Relaxed structures from a DFT study of Ru substituting for Al at the Σ3 (111)[1-10] symmetric tilt grain boundary in CsCl-type RhAl

They can include metastable forms and reference structures, such as a clean host or a free molecule. Learned potentials proposed many of the starting structures, and made any amorphous part.

A periodic cell (Al63Rh64Ru), relaxed in r2SCAN:
128
Lattice="11.9142 0 0 0 11.9142 0 0 0 11.9142" pbc="T T T"
Rh 5.962 0.001 0.002
Rh 8.928 0.001 0.002
Rh 5.964 2.976 0.002
Rh 8.928 2.977 0.002
Rh 0.001 5.962 0.003
Rh 2.975 5.963 0.003
Rh 5.958 5.959 0.002
Rh 8.933 5.959 0.002
Rh 0.001 8.93 0.003
Rh 2.976 8.93 0.002
Rh 5.958 8.933 0.002
Rh 8.933 8.933 0.001
Ru 1.488 1.489 1.49
Al 4.405 1.489 1.489
Al 7.445 1.489 1.49
Al 10.485 1.489 1.49
Al 1.489 4.401 1.49
Al 4.47 4.47 1.489
Al 7.445 4.463 1.489
Al 10.421 4.471 1.49
Al 1.488 7.446 1.49
Al 4.462 7.446 1.49
Al 7.445 7.446 1.49
Al 10.429 7.446 1.49
Al 4.47 10.422 1.489
Al 7.445 10.429 1.49
Al 10.421 10.422 1.49
Al 1.488 10.492 1.49
Rh 5.963 0.001 2.978
Rh 8.927 0.002 2.978
Rh 3.016 3.011 3.019
Rh 5.963 2.977 2.978
Rh 8.928 2.977 2.978
Rh 11.878 3.012 3.019
Rh 0.001 5.962 2.977
Rh 2.976 5.962 2.977
Rh 5.958 5.959 2.978
Rh 8.933 5.959 2.978
Rh 0.002 8.929 2.977
Rh 2.975 8.93 2.977
Rh 5.958 8.933 2.978
Rh 8.932 8.933 2.978
Rh 3.016 11.881 3.017
Rh 11.875 11.881 3.019
Al 1.488 1.489 4.41
Al 4.473 1.489 4.474
Al 7.445 1.489 4.464
Al 10.419 1.489 4.474
Al 1.489 4.471 4.472
Al 4.475 4.476 4.477
Al 7.446 4.464 4.464
Al 10.416 4.476 4.476
Al 1.488 7.446 4.463
Al 4.462 7.446 4.464
Al 7.445 7.446 4.468
Al 10.429 7.446 4.464
Al 1.488 10.421 4.472
Al 4.475 10.417 4.476
Al 7.445 10.428 4.464
Al 10.416 10.417 4.476
Rh 0 0 5.965
Rh 2.977 0.001 5.964
Rh 5.959 0 5.96
Rh 8.932 0 5.96
Rh 0 2.977 5.965
Rh 2.977 2.977 5.965
Rh 5.959 2.978 5.96
Rh 8.932 2.978 5.96
Rh 0 5.959 5.96
Rh 2.977 5.96 5.96
Rh 5.957 5.957 5.957
Rh 8.935 5.957 5.957
Rh 0 8.933 5.959
Rh 2.976 8.933 5.959
Rh 5.956 8.935 5.957
Rh 8.935 8.935 5.957
Al 1.488 1.489 7.447
Al 4.463 1.489 7.447
Al 7.445 1.489 7.447
Al 10.428 1.489 7.447
Al 1.488 4.463 7.447
Al 4.463 4.464 7.447
Al 7.445 4.468 7.447
Al 10.428 4.464 7.447
Al 1.488 7.446 7.447
Al 4.467 7.446 7.447
Al 7.445 7.446 7.447
Al 10.424 7.446 7.447
Al 1.488 10.429 7.447
Al 4.463 10.428 7.447
Al 7.445 10.424 7.447
Al 10.428 10.428 7.447
Rh 0 0.001 8.928
Rh 2.977 0.001 8.929
Rh 5.959 0 8.933
Rh 8.932 0 8.934
Rh 0 2.977 8.929
Rh 2.977 2.978 8.929
Rh 5.959 2.978 8.933
Rh 8.932 2.978 8.934
Rh 0 5.959 8.934
Rh 2.977 5.96 8.934
Rh 5.956 5.957 8.936
Rh 8.935 5.957 8.937
Rh 0 8.933 8.934
Rh 2.977 8.933 8.934
Rh 5.956 8.935 8.936
Rh 8.934 8.935 8.936
Al 4.472 1.489 10.419
Al 7.445 1.489 10.429
Al 10.418 1.489 10.419
Al 1.488 4.471 10.422
Al 4.475 4.476 10.418
Al 7.446 4.464 10.43
Al 10.416 4.476 10.418
Al 1.488 7.446 10.43
Al 4.462 7.446 10.43
Al 7.445 7.446 10.426
Al 10.429 7.446 10.43
Al 1.488 10.421 10.421
Al 4.475 10.416 10.417
Al 7.445 10.428 10.43
Al 10.416 10.416 10.417
Al 1.488 1.489 10.484
Rh 3.016 3.011 11.874
Rh 11.875 3.012 11.877
Rh 3.013 11.881 11.875
Rh 11.875 11.881 11.875

A periodic cell (Al63Rh64Ru, net moment 3 μB), relaxed in r2SCAN:
128
Lattice="11.9142 0 0 0 11.9142 0 0 0 11.9142" pbc="T T T"
Rh 5.964 2.979 -0.001
Rh 8.928 2.979 -0.001
Rh 2.978 5.964 0
Rh 5.959 5.959 0.001
Rh 8.933 5.96 0.001
Rh 11.913 5.964 0
Rh 2.978 8.929 0
Rh 5.959 8.932 0.001
Rh 8.932 8.933 0.001
Rh 11.913 8.929 0
Rh 5.963 11.913 -0.001
Rh 8.927 11.913 -0.001
Ru 1.488 1.488 1.49
Al 4.452 1.489 1.489
Al 7.445 1.489 1.49
Al 10.438 1.489 1.49
Al 1.489 4.45 1.49
Al 4.471 4.472 1.489
Al 7.446 4.466 1.49
Al 10.42 4.473 1.49
Al 1.488 7.446 1.49
Al 4.464 7.446 1.489
Al 7.445 7.446 1.49
Al 10.427 7.446 1.49
Al 1.488 10.442 1.49
Al 4.471 10.419 1.489
Al 7.445 10.426 1.49
Al 10.42 10.42 1.49
Rh 5.963 -0.001 2.98
Rh 8.927 -0.001 2.98
Rh 3.01 3.006 3.013
Rh 5.964 2.979 2.98
Rh 8.928 2.979 2.98
Rh 11.883 3.007 3.013
Rh 2.978 5.963 2.98
Rh 5.959 5.959 2.979
Rh 8.932 5.96 2.979
Rh 11.913 5.963 2.98
Rh 2.978 8.929 2.98
Rh 5.958 8.932 2.978
Rh 8.932 8.933 2.978
Rh 11.913 8.929 2.979
Rh 3.01 11.885 3.011
Rh 11.881 11.886 3.013
Al 1.488 1.489 4.456
Al 4.473 1.489 4.475
Al 7.445 1.489 4.467
Al 10.418 1.489 4.475
Al 1.489 4.473 4.473
Al 4.472 4.474 4.474
Al 7.446 4.467 4.467
Al 10.419 4.474 4.474
Al 1.488 7.446 4.465
Al 4.465 7.446 4.467
Al 7.446 7.446 4.469
Al 10.425 7.446 4.467
Al 1.488 10.419 4.473
Al 4.472 10.418 4.474
Al 7.445 10.425 4.467
Al 10.419 10.419 4.474
Rh 5.959 0 5.96
Rh 8.932 0 5.961
Rh 2.979 2.979 5.966
Rh 5.959 2.978 5.96
Rh 8.932 2.978 5.96
Rh 11.912 2.98 5.966
Rh -0.001 5.959 5.96
Rh 2.977 5.96 5.96
Rh 5.956 5.957 5.957
Rh 8.935 5.957 5.957
Rh 0 8.932 5.96
Rh 2.977 8.933 5.96
Rh 5.956 8.935 5.957
Rh 8.935 8.935 5.957
Rh 2.979 11.913 5.965
Rh 11.912 11.912 5.966
Al 1.488 1.489 7.447
Al 4.465 1.489 7.447
Al 7.445 1.489 7.447
Al 10.426 1.489 7.447
Al 1.488 4.466 7.447
Al 4.466 4.468 7.447
Al 7.445 4.469 7.447
Al 10.425 4.468 7.447
Al 1.488 7.446 7.447
Al 4.468 7.446 7.447
Al 7.445 7.446 7.447
Al 10.423 7.446 7.447
Al 1.488 10.426 7.447
Al 4.466 10.425 7.447
Al 7.445 10.423 7.447
Al 10.425 10.425 7.447
Rh 5.959 0 8.933
Rh 8.931 0 8.934
Rh 2.979 2.98 8.928
Rh 5.959 2.978 8.933
Rh 8.932 2.978 8.933
Rh 11.912 2.979 8.929
Rh -0.001 5.959 8.934
Rh 2.977 5.96 8.934
Rh 5.956 5.957 8.936
Rh 8.935 5.957 8.937
Rh -0.001 8.932 8.934
Rh 2.977 8.933 8.933
Rh 5.956 8.935 8.936
Rh 8.934 8.936 8.937
Rh 2.979 11.912 8.928
Rh 11.912 11.913 8.928
Al 1.488 1.489 10.438
Al 4.473 1.489 10.418
Al 7.445 1.489 10.427
Al 10.418 1.49 10.419
Al 1.489 4.473 10.421
Al 4.472 4.473 10.42
Al 7.445 4.467 10.426
Al 10.419 4.474 10.42
Al 1.488 7.446 10.428
Al 4.465 7.446 10.427
Al 7.445 7.446 10.425
Al 10.425 7.446 10.427
Al 1.488 10.42 10.42
Al 4.472 10.418 10.42
Al 7.445 10.425 10.426
Al 10.419 10.418 10.42
Rh 3.01 3.006 11.88
Rh 11.881 3.007 11.883
Rh 3.008 11.886 11.881
Rh 11.88 11.887 11.881

A periodic cell (Al55Rh56Ru), relaxed in r2SCAN with the first 20 atoms held:
112
Lattice="8.4246 0 0 4.2123 7.2959 0 0 0 24.8671" pbc="T T T"
Rh 2.106 1.216 0
Rh 6.318 1.216 0
Rh 4.212 4.864 0
Rh 8.425 4.864 0
Al 0 0 1.223
Al 4.212 0 1.223
Al 2.106 3.648 1.223
Al 6.318 3.648 1.223
Rh 4.212 2.432 1.934
Rh 8.425 2.432 1.934
Rh 6.318 6.08 1.934
Rh 10.531 6.08 1.934
Rh 4.212 2.432 22.933
Rh 8.425 2.432 22.933
Rh 6.318 6.08 22.933
Rh 10.531 6.08 22.933
Al 0 0 23.644
Al 4.212 0 23.644
Al 2.106 3.648 23.644
Al 6.318 3.648 23.644
Al 2.106 1.216 2.713
Al 6.318 1.216 2.713
Al 4.212 4.864 2.713
Al 8.424 4.864 2.711
Rh -0.001 0 3.677
Rh 6.319 3.649 3.675
Rh 10.529 3.649 3.675
Rh 8.424 7.295 3.675
Al 4.212 2.432 4.477
Al 8.424 2.432 4.484
Al 6.317 6.08 4.484
Al 10.53 6.081 4.484
Rh 2.108 1.218 5.356
Rh 6.315 1.218 5.356
Rh 4.211 4.861 5.356
Rh 8.424 4.865 5.352
Al 8.424 0 6.212
Al 6.319 3.649 6.218
Al 10.528 3.649 6.218
Al 8.423 7.294 6.218
Rh 4.211 2.432 7.067
Rh 8.423 2.439 7.067
Rh 6.323 6.076 7.068
Rh 10.524 6.077 7.068
Al 2.107 1.217 7.956
Al 6.315 1.217 7.957
Al 4.211 4.861 7.958
Al 8.423 4.863 7.955
Rh -0.001 0 8.693
Rh 6.323 3.651 8.749
Rh 10.522 3.651 8.749
Rh 8.423 7.288 8.749
Al 4.21 2.431 9.696
Al 8.422 2.38 9.769
Al 6.271 6.105 9.771
Al 10.576 6.106 9.771
Rh 2.142 1.238 10.498
Rh 6.277 1.239 10.5
Rh 4.211 4.818 10.501
Rh 8.423 4.865 10.483
Al 4.209 -0.001 11.214
Al 6.318 3.649 11.214
Al 10.527 3.648 11.213
Ru 8.42 0.001 11.32
Rh 4.209 2.434 12.463
Rh 8.422 2.551 12.462
Rh 6.418 6.021 12.466
Rh 10.425 6.021 12.466
Al 4.211 7.291 13.619
Al 6.319 3.646 13.659
Al 10.525 3.646 13.659
Al 8.422 7.288 13.659
Rh 2.1 1.211 14.363
Rh 6.319 1.21 14.362
Rh 4.21 4.864 14.362
Rh 8.422 4.861 14.405
Al 4.21 2.428 15.139
Al 8.422 2.429 15.146
Al 6.317 6.076 15.147
Al 10.527 6.075 15.147
Rh 4.21 0 16.121
Rh 2.107 3.643 16.121
Rh 6.313 3.643 16.121
Rh 4.21 7.293 16.1
Al 2.104 1.213 16.907
Al 6.316 1.213 16.907
Al 4.21 4.861 16.907
Al 8.423 4.861 16.923
Rh 4.211 2.43 17.796
Rh 8.423 2.426 17.798
Rh 6.314 6.079 17.799
Rh 10.532 6.079 17.799
Al 4.211 7.294 18.645
Al 4.211 0 18.651
Al 2.106 3.645 18.651
Al 6.316 3.645 18.651
Rh 2.104 1.215 19.509
Rh 6.317 1.215 19.51
Rh 4.211 4.863 19.51
Rh 8.423 4.863 19.511
Al 4.211 2.431 20.386
Al 8.424 2.431 20.388
Al 6.317 6.079 20.388
Al 10.53 6.08 20.388
Rh -0.001 0 21.189
Rh 4.212 0 21.191
Rh 2.105 3.648 21.19
Rh 6.318 3.648 21.191
Al 2.106 1.216 22.155
Al 6.318 1.216 22.156
Al 4.212 4.864 22.156
Al 8.424 4.864 22.158

A periodic cell (Al55Rh56Ru), relaxed in r2SCAN with the first 20 atoms held:
112
Lattice="8.4246 0 0 4.2123 7.2959 0 0 0 24.8671" pbc="T T T"
Rh 2.106 1.216 0
Rh 6.318 1.216 0
Rh 4.212 4.864 0
Rh 8.425 4.864 0
Al 0 0 1.223
Al 4.212 0 1.223
Al 2.106 3.648 1.223
Al 6.318 3.648 1.223
Rh 4.212 2.432 1.934
Rh 8.425 2.432 1.934
Rh 6.318 6.08 1.934
Rh 10.531 6.08 1.934
Rh 4.212 2.432 22.933
Rh 8.425 2.432 22.933
Rh 6.318 6.08 22.933
Rh 10.531 6.08 22.933
Al 0 0 23.644
Al 4.212 0 23.644
Al 2.106 3.648 23.644
Al 6.318 3.648 23.644
Al 2.106 1.216 2.714
Al 6.318 1.216 2.713
Al 4.212 4.863 2.714
Al 8.424 4.864 2.709
Rh 0 0 3.674
Rh 6.319 3.648 3.675
Rh 10.53 3.648 3.675
Rh 8.424 7.295 3.675
Al 4.212 2.431 4.483
Al 8.424 2.43 4.479
Al 6.317 6.08 4.479
Al 10.531 6.079 4.479
Rh 2.104 1.214 5.353
Rh 6.32 1.214 5.353
Rh 4.211 4.866 5.353
Rh 8.424 4.864 5.351
Al 4.211 0 6.214
Al 2.106 3.646 6.213
Al 6.317 3.646 6.212
Al 4.211 7.294 6.22
Rh 4.211 2.431 7.076
Rh 8.423 2.426 7.06
Rh 6.314 6.08 7.06
Rh 10.532 6.08 7.06
Al 2.127 1.225 7.975
Al 6.295 1.225 7.975
Al 4.211 4.838 7.974
Al 8.423 4.861 7.957
Rh 6.348 3.664 8.733
Rh 10.498 3.664 8.733
Rh 4.211 7.293 8.734
Rh 8.423 7.256 8.735
Al 8.423 2.446 9.722
Al 6.332 6.068 9.722
Al 10.514 6.068 9.722
Ru 4.21 2.429 9.793
Rh 2.028 1.169 10.508
Rh 6.393 1.167 10.507
Rh 4.211 4.949 10.506
Rh 8.423 4.859 10.565
Al 4.21 0.095 11.178
Al 2.189 3.596 11.178
Al 6.231 3.595 11.177
Al 4.211 7.293 11.229
Rh 4.21 2.43 12.535
Rh 8.423 2.438 12.467
Rh 6.32 6.078 12.468
Rh 10.525 6.077 12.468
Al 6.331 3.652 13.639
Al 10.513 3.652 13.64
Al 8.422 7.274 13.64
Al 4.21 7.291 13.669
Rh 2.107 1.214 14.376
Rh 6.313 1.213 14.376
Rh 4.21 4.855 14.376
Rh 8.422 4.86 14.376
Al 8.423 2.426 15.146
Al 6.315 6.076 15.146
Al 10.53 6.076 15.146
Al 4.21 2.427 15.175
Rh 6.319 3.646 16.111
Rh 10.527 3.646 16.111
Rh 4.211 7.292 16.119
Rh 8.423 7.289 16.112
Al 2.105 1.213 16.916
Al 6.316 1.213 16.915
Al 4.211 4.859 16.915
Al 8.423 4.86 16.918
Rh 4.211 2.429 17.796
Rh 8.423 2.429 17.795
Rh 6.317 6.077 17.795
Rh 10.53 6.077 17.795
Al 2.104 3.646 18.65
Al 6.318 3.646 18.65
Al 4.211 7.294 18.655
Al 8.423 7.293 18.651
Rh 2.106 1.215 19.509
Rh 6.317 1.215 19.51
Rh 4.211 4.862 19.51
Rh 8.424 4.863 19.51
Al 4.212 2.431 20.39
Al 8.424 2.431 20.388
Al 6.317 6.079 20.389
Al 10.53 6.079 20.389
Rh -0.001 -0.001 21.191
Rh 2.105 3.647 21.19
Rh 6.318 3.647 21.191
Rh 8.424 7.295 21.19
Al 2.106 1.216 22.158
Al 6.318 1.216 22.158
Al 4.212 4.864 22.158
Al 8.424 4.864 22.158

A periodic cell (Al55Rh56Ru, net moment 3.1 μB), relaxed in r2SCAN with the first 20 atoms held:
112
Lattice="8.4246 0 0 4.2123 7.2959 0 0 0 24.8671" pbc="T T T"
Rh 2.106 1.216 0
Rh 6.318 1.216 0
Rh 4.212 4.864 0
Rh 8.425 4.864 0
Al 0 0 1.223
Al 4.212 0 1.223
Al 2.106 3.648 1.223
Al 6.318 3.648 1.223
Rh 4.212 2.432 1.934
Rh 8.425 2.432 1.934
Rh 6.318 6.08 1.934
Rh 10.531 6.08 1.934
Rh 4.212 2.432 22.933
Rh 8.425 2.432 22.933
Rh 6.318 6.08 22.933
Rh 10.531 6.08 22.933
Al 0 0 23.644
Al 4.212 0 23.644
Al 2.106 3.648 23.644
Al 6.318 3.648 23.644
Al 2.106 1.216 2.71
Al 6.318 1.216 2.71
Al 4.212 4.864 2.71
Al 8.424 4.864 2.709
Rh 0 0 3.677
Rh 4.212 -0.001 3.673
Rh 2.106 3.648 3.674
Rh 6.319 3.648 3.674
Al 4.212 2.431 4.476
Al 8.425 2.431 4.479
Al 6.318 6.079 4.479
Al 10.531 6.079 4.479
Rh 8.425 4.863 5.348
Rh 2.108 1.216 5.353
Rh 6.317 1.216 5.352
Rh 4.212 4.861 5.352
Al 2.105 3.647 6.213
Al 6.32 3.647 6.213
Al 4.213 7.294 6.218
Al 8.425 7.293 6.213
Rh 4.213 2.43 7.064
Rh 8.425 2.436 7.061
Rh 6.324 6.074 7.062
Rh 10.526 6.075 7.062
Al 2.106 1.212 7.945
Al 6.32 1.212 7.946
Al 4.213 4.863 7.947
Al 8.425 4.861 7.951
Rh 6.322 3.647 8.743
Rh 10.527 3.647 8.743
Rh 4.213 7.294 8.713
Rh 8.425 7.288 8.742
Al 4.213 2.428 9.708
Al 8.425 2.41 9.736
Al 6.303 6.085 9.736
Al 10.547 6.085 9.736
Rh 2.128 1.225 10.474
Rh 6.297 1.225 10.475
Rh 4.213 4.835 10.477
Rh 8.425 4.86 10.491
Al 4.212 0.002 11.209
Al 2.111 3.641 11.21
Al 6.314 3.641 11.21
Ru 4.212 7.293 11.371
Rh 4.212 2.431 12.453
Rh 8.424 2.547 12.462
Rh 6.42 6.019 12.463
Rh 10.427 6.02 12.463
Al 6.322 3.645 13.659
Al 10.525 3.645 13.659
Al 4.211 7.288 13.686
Al 8.423 7.285 13.659
Rh 2.104 1.21 14.37
Rh 6.318 1.21 14.37
Rh 4.211 4.859 14.371
Rh 8.423 4.859 14.405
Al 4.211 2.426 15.144
Al 8.423 2.431 15.152
Al 6.321 6.072 15.152
Al 10.526 6.072 15.152
Rh 2.107 3.642 16.123
Rh 6.316 3.642 16.123
Rh 4.211 7.291 16.123
Rh 8.423 7.294 16.123
Al 2.107 1.213 16.914
Al 6.315 1.213 16.914
Al 4.211 4.857 16.914
Al 8.424 4.859 16.927
Rh 4.212 2.429 17.8
Rh 8.424 2.425 17.803
Rh 6.315 6.077 17.803
Rh 10.532 6.077 17.803
Al 2.106 3.645 18.654
Al 6.317 3.645 18.654
Al 4.211 7.293 18.657
Al 8.424 7.294 18.654
Rh 2.106 1.214 19.513
Rh 6.317 1.215 19.513
Rh 4.212 4.862 19.513
Rh 8.424 4.862 19.514
Al 4.212 2.431 20.39
Al 8.424 2.43 20.391
Al 6.318 6.079 20.391
Al 10.53 6.079 20.391
Rh 4.212 -0.001 21.192
Rh 2.106 3.647 21.192
Rh 6.318 3.647 21.192
Rh 4.212 7.295 21.192
Al 2.106 1.216 22.158
Al 6.318 1.216 22.158
Al 4.212 4.864 22.158
Al 8.424 4.864 22.16

A periodic cell (Al55Rh56Ru, net moment 3.4 μB), relaxed in r2SCAN with the first 20 atoms held:
112
Lattice="8.4246 0 0 4.2123 7.2959 0 0 0 24.8671" pbc="T T T"
Rh 2.106 1.216 0
Rh 6.318 1.216 0
Rh 4.212 4.864 0
Rh 8.425 4.864 0
Al 0 0 1.223
Al 4.212 0 1.223
Al 2.106 3.648 1.223
Al 6.318 3.648 1.223
Rh 4.212 2.432 1.934
Rh 8.425 2.432 1.934
Rh 6.318 6.08 1.934
Rh 10.531 6.08 1.934
Rh 4.212 2.432 22.933
Rh 8.425 2.432 22.933
Rh 6.318 6.08 22.933
Rh 10.531 6.08 22.933
Al 0 0 23.644
Al 4.212 0 23.644
Al 2.106 3.648 23.644
Al 6.318 3.648 23.644
Al 2.106 1.216 2.711
Al 6.318 1.216 2.711
Al 4.212 4.863 2.711
Al 8.425 4.864 2.706
Rh 0 -0.001 3.673
Rh 2.106 3.648 3.674
Rh 6.319 3.648 3.674
Rh 8.425 7.295 3.674
Al 4.213 2.431 4.482
Al 8.425 2.43 4.476
Al 6.317 6.079 4.476
Al 10.532 6.079 4.476
Rh 8.425 4.863 5.349
Rh 2.106 1.214 5.351
Rh 6.32 1.214 5.351
Rh 4.212 4.865 5.351
Al 2.107 3.645 6.211
Al 6.319 3.646 6.211
Al 4.213 7.294 6.216
Al 8.425 7.295 6.212
Rh 4.213 2.431 7.069
Rh 8.425 2.426 7.058
Rh 6.316 6.079 7.058
Rh 10.534 6.079 7.059
Al 8.425 4.861 7.945
Al 2.113 1.216 7.961
Al 6.312 1.216 7.961
Al 4.213 4.853 7.963
Rh 6.351 3.663 8.739
Rh 10.499 3.663 8.739
Rh 4.212 7.292 8.744
Rh 8.425 7.255 8.741
Al 8.424 2.432 9.716
Al 6.322 6.074 9.717
Al 10.528 6.074 9.717
Ru 4.212 2.429 9.782
Rh 2.054 1.182 10.518
Rh 6.37 1.181 10.518
Rh 4.213 4.92 10.52
Rh 8.425 4.86 10.525
Al 4.212 0.009 11.204
Al 2.116 3.639 11.204
Al 6.308 3.638 11.204
Al 4.212 7.293 11.222
Rh 4.211 2.43 12.507
Rh 8.424 2.44 12.459
Rh 6.324 6.076 12.459
Rh 10.524 6.076 12.459
Al 6.321 3.644 13.659
Al 10.527 3.644 13.66
Al 4.212 7.29 13.668
Al 8.424 7.286 13.66
Rh 2.106 1.211 14.381
Rh 6.317 1.211 14.381
Rh 4.212 4.857 14.381
Rh 8.424 4.859 14.378
Al 4.212 2.426 15.169
Al 8.424 2.425 15.151
Al 6.317 6.075 15.151
Al 10.531 6.075 15.151
Rh 6.32 3.645 16.119
Rh 10.528 3.645 16.119
Rh 4.212 7.291 16.12
Rh 8.424 7.288 16.119
Al 2.106 1.212 16.92
Al 6.318 1.212 16.92
Al 4.212 4.859 16.92
Al 8.424 4.859 16.921
Rh 4.212 2.428 17.799
Rh 8.424 2.428 17.799
Rh 6.318 6.076 17.799
Rh 10.531 6.076 17.799
Al 2.105 3.645 18.655
Al 6.318 3.645 18.655
Al 4.212 7.293 18.656
Al 8.424 7.293 18.655
Rh 2.106 1.214 19.512
Rh 6.318 1.214 19.512
Rh 4.212 4.862 19.512
Rh 8.424 4.862 19.513
Al 4.212 2.43 20.392
Al 8.424 2.43 20.391
Al 6.318 6.078 20.391
Al 10.531 6.079 20.391
Rh 2.106 3.647 21.192
Rh 6.318 3.647 21.192
Rh 4.212 7.295 21.192
Rh 8.424 7.295 21.192
Al 2.106 1.215 22.159
Al 6.319 1.216 22.16
Al 4.212 4.864 22.159
Al 8.424 4.864 22.16
